Relaxed surfaces of Sm3NiSi2 (Pnma)

Miller indices refer to the conventional cell with roughly a = 11.3 Å, b = 4.1 Å, c = 11.3 Å. A slab's termination, or an adsorbate's site, needn't be the most stable one. Unless it was free, the lattice is the bulk crystal's, which may come from another functional.

A (101) slab (8 Ni, 16 Si and 24 Sm atoms), relaxed in PBEsol:
48
Lattice="4.1423 0 0 0 16.0489 0 0 0 31.289" pbc="T T F"
Sm 1.036 11.057 7.843
Sm 3.107 14.549 8.308
Sm 1.036 7.399 9.199
Si 3.107 9.543 9.293
Ni 3.107 11.97 9.448
Si 3.107 1.13 9.557
Si 1.036 13.2 9.816
Sm 1.036 3.342 10.023
Si 3.107 5.558 10.333
Sm 1.036 10.562 11.225
Sm 1.036 15.951 11.155
Ni 1.036 6.009 11.526
Ni 3.107 1.903 11.71
Sm 3.107 13.334 12.114
Sm 3.107 7.844 12.311
Si 1.036 2.31 12.886
Sm 3.107 4.454 13.023
Si 3.107 10.7 13.406
Ni 1.036 11.96 13.797
Si 1.036 6.471 13.944
Si 1.036 14.389 14.068
Sm 3.107 0.53 14.196
Sm 1.036 9.46 15.176
Sm 3.107 12.754 15.538
Sm 1.036 3.294 15.751
Sm 3.107 6.589 16.113
Sm 1.036 15.519 17.093
Si 3.107 1.66 17.221
Si 3.107 9.578 17.345
Ni 3.107 4.089 17.492
Si 1.036 5.349 17.883
Sm 1.036 11.595 18.266
Si 3.107 13.739 18.403
Sm 1.036 8.204 18.978
Sm 1.036 2.715 19.175
Ni 1.036 14.146 19.579
Ni 3.107 10.04 19.763
Sm 3.107 0.098 20.134
Sm 3.107 5.487 20.064
Si 1.036 10.491 20.956
Sm 3.107 12.707 21.266
Si 3.107 2.849 21.473
Si 1.036 14.919 21.732
Ni 1.036 4.078 21.841
Si 1.036 6.505 21.996
Sm 3.107 8.649 22.09
Sm 1.036 1.499 22.981
Sm 3.107 4.992 23.446

A (001) slab (4 Ni, 8 Si and 12 Sm atoms), relaxed in PBEsol:
24
Lattice="4.1423 0 0 0 11.4207 0 0 0 25.5704" pbc="T T F"
Sm 3.107 3.323 7.842
Si 3.107 0.492 8.026
Ni 1.036 1.538 8.45
Sm 1.036 6.305 8.765
Sm 1.036 10.065 9.087
Si 1.036 3.471 9.956
Si 3.107 7.919 10.028
Sm 3.107 1.351 10.729
Sm 3.107 5.022 11.434
Ni 3.107 9.92 11.355
Si 1.036 11.024 11.941
Sm 1.036 8.098 12.181
Sm 1.036 2.388 13.39
Si 1.036 5.314 13.63
Sm 3.107 10.732 14.136
Ni 3.107 4.21 14.215
Sm 3.107 7.061 14.842
Si 3.107 2.208 15.543
Si 1.036 9.181 15.615
Sm 1.036 4.355 16.484
Sm 1.036 0.595 16.806
Ni 1.036 7.248 17.12
Si 3.107 6.203 17.545
Sm 3.107 9.033 17.729

A (201) slab (12 Ni, 24 Si and 36 Sm atoms), relaxed in PBEsol:
72
Lattice="4.1423 0 0 0 25.2778 0 0 0 31.6639" pbc="T T F"
Si 3.107 3.138 8.003
Sm 1.036 1.389 8.966
Sm 1.036 5.051 9.042
Sm 3.107 23.647 9.006
Sm 1.036 13.018 9.424
Sm 1.036 9.125 9.522
Si 3.107 20.88 9.565
Si 3.107 7.031 10.038
Ni 1.036 22.013 10.002
Ni 3.107 3.009 10.254
Si 3.107 11.113 10.305
Sm 1.036 19.277 10.816
Sm 3.107 16.173 10.887
Si 1.036 24.225 11.069
Ni 3.107 13.36 11.214
Ni 1.036 7.055 11.297
Si 1.036 3.011 11.417
Sm 3.107 0.887 12.047
Si 1.036 14.408 11.994
Sm 3.107 22.269 12.116
Sm 3.107 5.059 12.181
Sm 1.036 11.45 12.465
Sm 3.107 8.516 12.646
Si 3.107 18.566 12.866
Si 1.036 6.668 13.723
Sm 1.036 16.727 13.959
Sm 3.107 13.825 14.177
Sm 1.036 3.081 14.416
Sm 1.036 20.23 14.378
Sm 1.036 24.368 14.462
Si 3.107 10.884 14.576
Si 3.107 22.31 15.127
Si 3.107 1.088 15.31
Ni 1.036 11.939 15.332
Ni 3.107 18.195 15.256
Sm 3.107 6.093 15.82
Sm 1.036 9.126 15.844
Ni 3.107 3.28 16.332
Si 1.036 14.131 16.354
Ni 1.036 22.302 16.408
Si 1.036 18.187 16.537
Si 1.036 4.335 17.087
Sm 3.107 12.138 17.248
Sm 3.107 16.129 17.202
Sm 3.107 20.266 17.286
Sm 1.036 1.394 17.487
Sm 3.107 23.77 17.705
Si 3.107 8.55 17.941
Si 1.036 21.93 18.798
Sm 1.036 6.703 19.018
Sm 3.107 3.769 19.198
Sm 1.036 10.16 19.483
Sm 1.036 18.227 19.548
Sm 1.036 14.332 19.617
Si 3.107 0.81 19.67
Si 3.107 12.208 20.247
Ni 1.036 1.859 20.45
Ni 3.107 8.164 20.367
Si 3.107 16.272 20.594
Sm 3.107 21.219 20.848
Sm 1.036 24.324 20.777
Si 1.036 4.106 21.359
Ni 1.036 12.21 21.41
Si 1.036 8.188 21.626
Ni 3.107 18.484 21.662
Sm 3.107 6.094 22.142
Si 1.036 19.617 22.099
Sm 3.107 2.201 22.24
Sm 3.107 10.168 22.622
Sm 3.107 13.83 22.698
Sm 1.036 16.85 22.658
Si 1.036 12.081 23.661

A (102) slab (12 Ni, 24 Si and 36 Sm atoms), relaxed in PBEsol:
72
Lattice="4.1423 0 0 0 25.4728 0 0 0 30.6673" pbc="T T F"
Sm 3.107 21.81 7.927
Sm 3.107 6.617 8.825
Si 3.107 13.876 8.833
Sm 3.107 25.399 8.944
Sm 1.036 11.734 9.014
Si 3.107 9.49 9.23
Sm 1.036 3.086 9.307
Si 1.036 23.367 9.355
Ni 1.036 14.69 9.592
Ni 1.036 20.918 9.566
Sm 3.107 16.667 9.681
Si 3.107 19.754 9.849
Si 1.036 5.716 10.627
Ni 3.107 4.455 10.655
Ni 3.107 10.913 11.035
Si 3.107 2.086 11.148
Sm 1.036 8.789 11.104
Sm 3.107 22.337 11.25
Sm 3.107 13.712 11.642
Si 1.036 15.945 11.669
Sm 1.036 0.027 11.799
Sm 1.036 19.089 11.841
Si 1.036 11.584 12.071
Sm 1.036 3.61 12.784
Sm 3.107 6.522 12.784
Si 3.107 24.237 13.585
Sm 3.107 16.694 13.732
Sm 3.107 10.269 13.81
Si 3.107 19.956 13.844
Sm 1.036 22.127 14.159
Si 1.036 8.137 14.323
Sm 1.036 13.418 14.469
Ni 1.036 25.014 14.602
Sm 3.107 1.424 14.847
Si 3.107 4.435 14.834
Ni 1.036 5.737 14.825
Ni 3.107 14.745 15.843
Si 1.036 16.046 15.833
Sm 1.036 19.058 15.821
Ni 3.107 20.941 16.066
Sm 3.107 7.064 16.199
Si 3.107 12.345 16.345
Sm 3.107 23.828 16.508
Si 1.036 0.526 16.823
Sm 1.036 3.788 16.935
Sm 1.036 10.213 16.857
Si 1.036 21.718 17.082
Sm 1.036 13.96 17.883
Sm 3.107 16.872 17.883
Si 3.107 8.898 18.597
Sm 3.107 1.393 18.826
Sm 3.107 20.454 18.868
Si 3.107 4.537 18.998
Sm 1.036 6.77 19.025
Sm 1.036 23.617 19.417
Si 1.036 18.396 19.519
Ni 1.036 9.569 19.633
Sm 3.107 11.693 19.563
Si 3.107 14.766 20.04
Ni 1.036 16.027 20.012
Si 1.036 0.728 20.818
Sm 1.036 3.815 20.986
Ni 3.107 5.791 21.075
Ni 3.107 25.037 21.101
Si 3.107 22.588 21.312
Si 1.036 10.992 21.437
Sm 3.107 17.396 21.361
Sm 3.107 8.748 21.653
Sm 1.036 20.556 21.723
Si 1.036 6.606 21.834
Sm 1.036 13.865 21.842
Sm 1.036 24.144 22.74
